Relaxed surfaces of RaZrSe3 (P63/mmc)

Miller indices refer to the conventional cell with roughly a = 7.2 Å, c = 6.4 Å. A slab's termination, or an adsorbate's site, needn't be the most stable one. Unless it was free, the lattice is the bulk crystal's, which may come from another functional.

A (10-10) slab (4 Ra, 12 Se and 4 Zr atoms), relaxed in r2SCAN+rVV10 with the first 8 atoms held:
20
Lattice="6.4137 0 0 0 7.2433 0 0 0 26.4969" pbc="T T F"
Se 1.603 1.864 11.188
Se 1.603 5.38 11.188
Ra 4.81 3.622 12.203
Se 4.81 0 12.264
Se 1.603 3.622 14.233
Ra 1.603 0 14.294
Se 4.81 1.758 15.309
Se 4.81 5.485 15.309
Se 1.603 0 7.933
Ra 1.603 3.622 8.424
Se 4.81 1.903 9.032
Se 4.81 5.341 9.032
Zr 3.222 0 10.059
Zr 6.398 0 10.059
Zr 0.015 3.622 16.438
Zr 3.191 3.622 16.438
Se 1.603 1.719 17.464
Se 1.603 5.524 17.464
Ra 4.81 0 18.073
Se 4.81 3.622 18.564

A (21-30) slab (10 Ra, 30 Se and 10 Zr atoms), relaxed in r2SCAN+rVV10 with the first 22 atoms held:
50
Lattice="6.4137 0 0 0 19.1641 0 0 0 29.4707" pbc="T T F"
Zr 0 6.844 12.364
Zr 3.207 6.844 12.364
Se 1.603 14.393 12.702
Se 1.603 4.731 12.771
Se 4.81 12.28 13.109
Ra 4.81 2.738 13.155
Ra 1.603 17.795 13.945
Se 1.603 8.253 13.991
Se 4.81 15.802 14.329
Se 4.81 6.14 14.398
Zr 0 13.689 14.735
Zr 3.207 13.689 14.735
Se 1.603 2.073 15.073
Se 1.603 11.575 15.142
Ra 4.81 9.582 15.526
Se 4.81 19.124 15.48
Ra 1.603 5.475 16.316
Se 1.603 15.097 16.362
Se 4.81 3.482 16.7
Se 4.81 12.984 16.769
Zr 0 1.369 17.106
Zr 3.207 1.369 17.106
Se 1.603 0.923 7.992
Se 4.81 17.664 8.455
Se 4.81 2.173 9.592
Ra 1.603 3.922 9.596
Zr 0.002 0.035 9.858
Zr 3.205 0.035 9.858
Se 1.603 7.577 10.34
Se 1.603 17.057 10.402
Se 4.81 5.442 10.736
Ra 4.81 15.574 11.024
Se 1.603 1.311 11.682
Ra 1.603 10.68 11.923
Se 4.81 9.012 12.021
Se 4.81 18.635 12.046
Se 1.603 8.743 17.424
Ra 4.81 16.698 17.548
Se 1.603 18.365 17.45
Se 4.81 6.902 17.788
Ra 1.603 11.803 18.446
Se 1.603 2.771 18.734
Se 4.81 0.636 19.13
Se 4.81 10.32 19.068
Zr 3.209 8.179 19.613
Zr 6.411 8.179 19.613
Ra 4.81 4.291 19.874
Se 1.603 6.04 19.879
Se 1.603 9.713 21.016
Se 4.81 7.29 21.479

A (11-20) slab (6 Ra, 18 Se and 6 Zr atoms), relaxed in r2SCAN+rVV10 with the first 14 atoms held:
30
Lattice="6.4137 0 0 0 12.5458 0 0 0 26.8907" pbc="T T F"
Se 1.603 1.076 11.582
Se 4.81 11.47 11.582
Se 4.81 5.197 11.687
Se 1.603 7.349 11.687
Zr 0 0 13.445
Zr 3.207 0 13.445
Se 4.81 2.152 13.445
Ra 1.603 4.182 13.445
Ra 4.81 8.364 13.445
Se 1.603 10.394 13.445
Se 4.81 5.197 15.203
Se 1.603 7.349 15.203
Se 1.603 1.076 15.309
Se 4.81 11.47 15.309
Se 4.81 5.071 7.997
Se 1.603 7.475 7.997
Zr 0 6.273 9.693
Zr 3.207 6.273 9.693
Se 1.603 4.107 9.854
Se 4.81 8.439 9.854
Ra 4.81 2.449 10.118
Ra 1.603 10.097 10.118
Ra 4.81 2.449 16.773
Ra 1.603 10.097 16.773
Se 1.603 4.107 17.037
Se 4.81 8.439 17.037
Zr 0 6.273 17.197
Zr 3.207 6.273 17.197
Se 4.81 5.071 18.894
Se 1.603 7.475 18.894
